Relaxed structures from a DFT study of an N vacancy near the interface of Si3N4 on Si(001)

They can include metastable forms and reference structures, such as a clean host or a free molecule. Learned potentials proposed many of the starting structures, and made any amorphous part.

A periodic cell (H36N143Si326, net moment 1 μB), relaxed in HSE06:
505
Lattice="11.5491 11.5491 0 -11.5491 11.5491 0 0.5542 0.4135 28.1478" pbc="T T T"
Si -4.989 8.936 0.025
Si 6.564 8.943 0.039
N 6.865 15.074 0.033
N -0.127 4.962 0.133
N -4.982 10.623 0.124
N 6.547 10.628 0.121
N -4.767 15.077 0.068
N -0.168 16.543 0.11
H 0.099 5.94 0.264
H 0.053 17.519 0.261
N 4.044 15.497 0.47
N -7.372 11.782 0.564
N 4.159 11.772 0.576
Si -1.838 11.995 0.8
Si 9.714 11.994 0.797
Si 2.811 3.593 0.93
Si -1.627 4.531 0.98
Si -1.83 8.461 0.959
Si -1.647 16.075 0.994
Si -1.829 20.015 0.962
Si 2.488 15.023 1.146
Si 2.551 11.533 1.241
Si -8.993 11.566 1.22
Si 5.646 15.351 1.214
Si 2.828 19.298 1.35
Si 2.852 7.773 1.354
Si -5.895 11.397 1.406
Si 5.646 11.412 1.411
Si -5.884 15.299 1.366
Si -6.327 7.831 1.556
Si 5.232 7.846 1.569
Si -1.576 2.362 2.212
Si -1.57 13.898 2.228
Si 2.253 5.686 2.311
Si 2.135 17.227 2.347
Si -1.753 6.379 2.364
Si -1.769 17.931 2.37
Si -5.646 5.807 2.509
Si -1.91 10.196 2.48
Si 9.643 10.201 2.482
Si -5.657 17.375 2.543
Si -9.37 9.68 2.578
Si 2.181 9.666 2.599
Si -5.496 13.396 2.647
Si -9.203 13.49 2.572
Si 6.001 13.466 2.575
Si 2.281 13.368 2.709
Si -5.822 9.673 2.935
Si 5.735 9.689 2.945
Si 0.268 2.192 3.72
Si 0.246 6.041 3.651
Si 8.047 13.71 3.723
Si 0.193 17.609 3.7
Si -3.651 6.052 3.769
Si 0.108 9.887 3.77
Si -3.462 13.686 3.767
Si 0.217 13.7 3.795
Si -3.65 17.605 3.782
Si 0.115 21.443 3.762
Si 3.998 5.802 3.925
Si 3.98 17.326 3.885
Si -3.712 9.849 3.957
Si 7.843 9.856 3.961
Si -7.4 13.491 4.039
Si 4.16 13.486 4.06
Si -7.699 9.745 4.223
Si 3.86 9.751 4.237
Si -3.607 4.081 5.113
Si 0.209 4.118 5.088
Si 0.198 7.913 5.116
Si -3.606 15.628 5.125
Si 0.192 15.664 5.113
Si 0.18 19.484 5.138
Si 0.207 0.259 5.152
Si -3.681 7.885 5.241
Si 0.178 11.775 5.2
Si 7.911 11.827 5.229
Si 3.974 7.723 5.344
Si 7.87 7.894 5.25
Si -3.628 11.803 5.255
Si -7.484 15.48 5.302
Si 4.058 15.484 5.302
Si 3.961 19.255 5.314
Si -7.541 11.686 5.486
Si 4.022 11.685 5.506
Si -1.699 4.065 6.5
Si -1.714 7.853 6.538
Si -1.708 15.613 6.523
Si 2.077 4.037 6.557
Si -5.607 7.844 6.595
Si 2.033 7.855 6.615
Si 5.953 7.853 6.615
Si -1.715 11.723 6.621
Si 9.845 11.752 6.576
Si -5.516 15.585 6.565
Si 2.074 15.587 6.564
Si 6.033 15.588 6.558
Si -1.722 19.418 6.556
Si 2.033 19.401 6.61
Si -5.532 11.745 6.682
Si 6.031 11.745 6.691
Si -9.526 11.76 6.684
Si 2.026 11.758 6.694
Si -1.72 2.161 7.908
Si -1.722 5.95 7.929
Si 9.829 9.788 7.939
Si -1.727 13.703 7.923
Si -1.725 17.506 7.94
Si 2.049 2.161 7.983
Si -5.572 5.938 7.957
Si 2.066 5.937 7.957
Si 5.98 5.938 7.963
Si -9.473 9.774 7.97
Si -5.571 9.763 7.969
Si -1.721 9.757 7.954
Si 2.077 9.773 7.979
Si 5.989 9.769 7.984
Si -5.563 13.701 7.984
Si 2.047 13.71 7.989
Si 5.988 13.706 7.982
Si 2.063 17.488 7.96
Si 0.147 2.157 9.346
Si 0.173 5.936 9.335
Si -3.65 5.953 9.306
Si 4.018 5.962 9.286
Si -3.654 9.741 9.332
Si -7.522 9.779 9.303
Si 4.03 9.779 9.307
Si 7.907 9.755 9.336
Si -7.534 13.709 9.295
Si -3.632 13.704 9.319
Si 4.017 13.71 9.296
Si 7.924 13.709 9.311
Si -3.651 17.503 9.315
Si 0.172 17.487 9.339
Si 4.018 17.512 9.284
Si 0.18 9.746 9.36
Si 0.146 13.705 9.353
Si 0.179 21.302 9.35
Si -7.526 11.738 10.594
Si -3.65 11.734 10.6
Si 0.172 11.729 10.629
Si 4.023 11.74 10.595
Si 7.902 11.744 10.602
Si 11.724 11.731 10.625
Si -3.66 4.073 10.712
Si 0.173 4.065 10.741
Si 4.005 4.076 10.681
Si -3.671 7.823 10.735
Si 7.883 7.829 10.736
Si 4.023 7.851 10.7
Si -3.663 15.621 10.717
Si 0.172 15.616 10.745
Si 4.005 15.626 10.681
Si 0.184 19.373 10.747
Si 4.021 19.401 10.698
Si 0.187 7.817 10.75
Si -5.593 11.774 11.919
Si 5.957 11.777 11.919
Si -1.747 11.676 11.968
Si 9.806 11.679 11.966
Si -9.439 11.758 11.956
Si 2.109 11.758 11.958
Si -5.629 15.638 12.044
Si 5.921 15.639 12.041
Si -1.746 4.077 12.089
Si 2.116 4.083 12.096
Si -5.625 7.832 12.097
Si -1.749 7.788 12.107
Si 2.127 7.832 12.123
Si 5.927 7.835 12.097
Si -1.747 15.625 12.092
Si 2.116 15.633 12.096
Si -1.747 19.338 12.108
Si 2.125 19.384 12.121
Si -5.567 9.873 13.276
Si 2.079 9.859 13.329
Si 5.983 9.875 13.275
Si -1.74 13.613 13.268
Si 9.811 13.614 13.266
Si -5.662 13.678 13.312
Si 5.886 13.68 13.311
Si 2.078 21.409 13.329
Si 2.15 2.106 13.352
Si -1.751 9.762 13.355
Si 9.799 9.764 13.354
Si 2.148 13.656 13.353
Si -1.745 5.922 13.592
Si 2.143 5.932 13.602
Si 5.887 5.917 13.56
Si -1.746 17.471 13.594
Si 2.141 17.484 13.601
Si 5.886 17.465 13.559
Si -3.692 13.574 14.53
Si 7.857 13.573 14.525
Si 0.182 2.027 14.592
Si -7.498 10.022 14.569
Si 4.051 10.022 14.569
Si 0.18 13.577 14.593
Si -3.684 9.743 14.68
Si 7.866 9.742 14.679
Si 0.162 9.781 14.712
Si 0.161 21.33 14.711
Si -7.52 13.742 14.789
Si 4.028 13.743 14.788
Si -3.735 5.848 14.921
Si -3.735 17.396 14.923
Si 0.214 5.926 14.985
Si 0.213 17.476 14.986
Si 4.028 5.926 15.111
Si 4.027 17.475 15.11
Si -3.7 11.727 15.925
Si 7.849 11.726 15.921
Si -7.435 8.221 15.971
Si 4.116 8.221 15.971
Si 0.095 11.73 16.017
Si 11.643 11.728 16.016
Si 0.171 3.792 16.097
Si -3.777 7.871 16.148
Si 7.772 7.87 16.148
Si -7.535 11.829 16.125
Si 4.012 11.83 16.124
Si -3.686 15.29 16.084
Si 0.168 15.342 16.099
Si 7.862 15.289 16.078
Si 0.289 7.981 16.244
Si 0.285 19.531 16.244
Si -7.552 15.353 16.573
Si 3.992 15.354 16.572
H -1.931 9.81 17.122
H 9.613 9.807 17.13
Si -1.753 3.151 17.279
Si -1.806 8.32 17.305
Si -1.861 12.232 17.28
Si 9.686 12.229 17.278
Si -1.753 14.703 17.287
Si -1.809 19.866 17.309
Si 2.354 8.681 17.394
Si -5.521 11.704 17.39
Si 6.027 11.703 17.384
Si -9.559 11.787 17.395
Si 1.989 11.789 17.397
Si 2.35 20.229 17.392
Si -5.648 8.529 17.461
Si 5.902 8.529 17.462
Si 6.165 14.762 17.645
Si 1.812 3.309 17.731
Si -5.381 14.762 17.653
Si 1.806 14.857 17.734
N -5.466 10.132 18.169
N 6.083 10.132 18.166
N -9.442 10.246 18.251
N 2.108 10.248 18.252
N 1.628 1.641 18.472
N 2.774 7.432 18.542
N -5.274 13.099 18.464
N 6.274 13.1 18.455
N 1.624 13.191 18.477
N 2.767 18.98 18.541
N -5.907 7.377 18.735
N 5.647 7.379 18.74
H -5.174 6.679 18.815
H 6.382 6.683 18.821
N -1.744 3.992 18.866
N 1.341 4.521 18.94
H 0.041 7.193 18.878
H -4.729 10.093 18.88
H 6.819 10.095 18.879
N -1.744 15.54 18.878
N 6.646 15.88 18.941
N 1.332 16.068 18.945
H 0.035 18.738 18.879
N -4.898 15.879 18.95
N 4.019 5.095 19.436
Si 4.176 6.829 19.412
N -0.411 9.884 19.436
Si 9.937 11.144 19.392
Si -1.611 11.151 19.393
N 4.014 16.644 19.433
Si 4.171 18.378 19.406
N -0.412 21.428 19.434
Si 1.36 7.332 19.529
Si 1.353 18.88 19.53
Si -1.723 8.714 19.614
Si -1.721 20.256 19.621
Si -3.323 4.064 19.664
Si -3.322 15.611 19.679
Si -0.217 4.243 19.752
Si 1.25 10.148 19.786
Si -0.221 15.793 19.767
Si 1.249 21.697 19.785
Si 0.789 1.363 20.038
Si 0.787 12.915 20.046
N -2.788 10.077 20.118
N 8.763 10.069 20.124
N -0.871 12.414 20.218
N 10.681 12.41 20.21
Si -5.137 13.245 20.225
Si 6.413 13.242 20.215
Si 5.369 15.849 20.187
Si -6.177 15.851 20.194
Si 2.473 4.893 20.265
Si 2.468 16.441 20.262
H -1.491 13.193 20.409
H 10.062 13.188 20.404
N 1.643 8.729 20.539
N 1.633 20.276 20.542
N 0.504 2.92 20.648
N -3.726 14.171 20.623
N 7.821 14.173 20.608
N -6.446 14.258 20.71
N 5.103 14.255 20.703
N 0.503 14.47 20.662
N 1.743 6.331 20.809
N -9.947 11.535 20.797
N 1.6 11.534 20.801
N 1.737 17.878 20.81
H -7.544 10.242 20.881
H 4.002 10.246 20.883
N -2.255 7.763 20.982
H -5.419 8.68 21.047
H 6.135 8.676 21.037
N -2.25 19.306 20.995
N -3.156 5.049 21.077
N -3.158 16.594 21.093
N 4.155 7.162 21.188
N 4.148 18.714 21.181
N -0.602 5.058 21.261
N -0.605 16.607 21.28
Si 2.577 7.717 21.524
N -5.554 12.128 21.524
N 5.992 12.117 21.507
Si 2.571 19.265 21.525
H -5.032 5.788 21.6
Si -3.193 9.224 21.595
Si 8.356 9.214 21.601
H -5.027 17.335 21.614
Si -1.953 6.15 21.678
N -4.919 9.243 21.732
N 6.63 9.232 21.73
N -5.767 16.65 21.67
N 5.778 16.651 21.66
Si -1.961 17.695 21.702
N 3.091 4.372 21.816
N 3.088 15.922 21.81
N -7.553 10.402 21.888
N 3.994 10.402 21.89
Si -0.305 3.478 22.033
Si -0.304 15.029 22.049
Si -3.25 15.137 22.003
Si 8.303 15.139 21.984
Si 4.287 5.696 22.222
Si -8.892 11.475 22.225
Si 2.655 11.474 22.228
Si 4.885 13.343 22.158
Si -6.659 13.358 22.174
Si 4.279 17.246 22.207
Si -5.845 10.587 22.298
Si 5.705 10.578 22.293
N -1.769 2.764 22.365
N -8.372 13.123 22.369
N 3.17 13.125 22.362
N -1.769 14.319 22.387
H 0.032 8.778 22.479
H 0.022 20.237 22.454
Si 2.497 3.1 22.834
H -0.532 11.586 22.812
H 11.01 11.553 22.801
Si 2.501 14.655 22.835
N -0.254 7.977 23.027
N 2.406 8.071 23.11
N -0.26 19.47 23.051
N 2.398 19.62 23.11
N 0.813 3.03 23.205
N -2.583 9.546 23.227
N 8.966 9.53 23.232
N 0.819 14.591 23.221
N -2.266 6.418 23.411
N -2.314 17.964 23.438
N -3.557 15.348 23.714
N 7.999 15.352 23.693
Si -1.737 8.087 23.818
N -9.464 10.835 23.791
N 2.09 10.839 23.799
N -0.662 11.534 23.82
N 10.879 11.514 23.81
N -6.106 13.61 23.835
N 5.438 13.572 23.819
Si -1.747 19.62 23.834
N 4.208 5.924 23.932
Si 1.086 7.426 23.912
N -3.328 12.492 23.872
N 8.217 12.482 23.859
Si -2.442 13.96 23.912
Si 9.102 13.951 23.888
N 4.216 17.489 23.913
Si 1.1 18.965 23.936
N 1.311 5.776 24.023
N -5.504 10.83 24.01
N 6.053 10.812 24.006
N 1.364 17.328 24.106
Si -2.323 11.08 24.184
Si 9.22 11.068 24.181
H 4.418 19.472 24.247
H 4.42 7.918 24.256
Si 2.655 9.244 24.308
Si 2.656 20.798 24.302
N 3.053 3.521 24.382
Si 6.585 12.42 24.447
N 3.079 15.068 24.376
Si -3.158 5.318 24.471
H 0.558 5.27 24.477
Si -4.965 12.437 24.453
H 0.608 16.814 24.547
Si -3.197 16.86 24.507
Si 2.774 5.206 24.708
N -7.258 8.831 24.681
N 4.288 8.823 24.695
Si 0.429 2.734 24.83
Si 0.8 11.544 24.773
Si 0.435 14.296 24.846
Si 2.831 16.741 24.752
Si 0.79 23.082 24.762
N -4.51 6.284 24.884
Si 5.489 17.181 25.015
N -4.562 17.791 24.963
N -1.278 2.5 25.057
Si 5.426 5.616 25.105
N -1.271 14.071 25.079
Si -7.115 14.339 25.091
Si 4.463 14.333 25.07
N 1.387 8.43 25.304
Si -5.989 9.759 25.285
Si 5.551 9.762 25.291
N 1.393 19.987 25.314
N 1.288 1.473 25.514
N -1.452 8.398 25.542
N 1.293 13.036 25.539
N -1.458 19.94 25.553
N 5.225 15.683 25.789
N 0.377 4.066 25.899
N -2.738 10.828 25.858
N 8.791 10.817 25.853
N 0.391 15.636 25.909
N -6.438 15.687 25.905
N -2.441 4.876 26.003
N -2.469 16.41 26.044
N 0.35 10.713 26.144
N 0.335 22.263 26.141
Si -1.259 3.704 26.241
Si 0.109 9.038 26.248
N -4.964 12.546 26.195
N 6.575 12.548 26.19
N -4.559 8.824 26.275
N 6.971 8.816 26.298
Si -2.728 9.215 26.349
N -7.622 13.197 26.267
N 3.926 13.269 26.317
Si -1.248 15.271 26.269
Si 0.105 20.588 26.253
N 2.689 5.457 26.411
Si -4.778 7.06 26.439
Si 8.809 9.207 26.354
Si 6.724 7.053 26.501
N 4.752 10.57 26.53
N 2.81 16.88 26.494
N 5.133 6.524 26.637
N -6.763 10.534 26.557
N 5.192 18.06 26.561
Si -9.226 13.248 26.904
Si 2.309 13.262 26.945
H -7.501 10.006 26.999
H 4.036 10.031 26.995
Si -3.539 11.926 27.035
Si 7.998 11.923 27.032
Si -6.496 12.15 26.994
Si 5.04 12.173 27.004
Si 1.41 4.558 27.14
Si 4.243 5.123 27.133
Si 4.439 16.607 27.07
Si 1.413 16.114 27.169
H -1.328 3.23 27.624
Si -2.964 5.074 27.674
N -3.761 6.572 27.689
H -1.274 14.794 27.653
Si -3.014 16.609 27.708
N -3.789 18.118 27.74
N 2.189 3.192 27.843
Si 0.45 11.07 27.823
Si 0.453 22.623 27.818
N -2.513 12.87 27.906
N 9.034 12.852 27.903
N 2.068 14.728 27.945
N 0.05 9.248 28.015
N -9.512 11.886 27.986
N 2.034 11.884 28.005
N 0.052 20.798 28.018
H -3.164 7.305 28.061
H 3.022 8.361 28.073
N -2.706 8.983 28.057
N 8.841 8.986 28.062
H -3.91 14.518 28.102
H 7.753 14.52 28.126
H -3.172 18.846 28.086
H 3.008 19.883 28.065
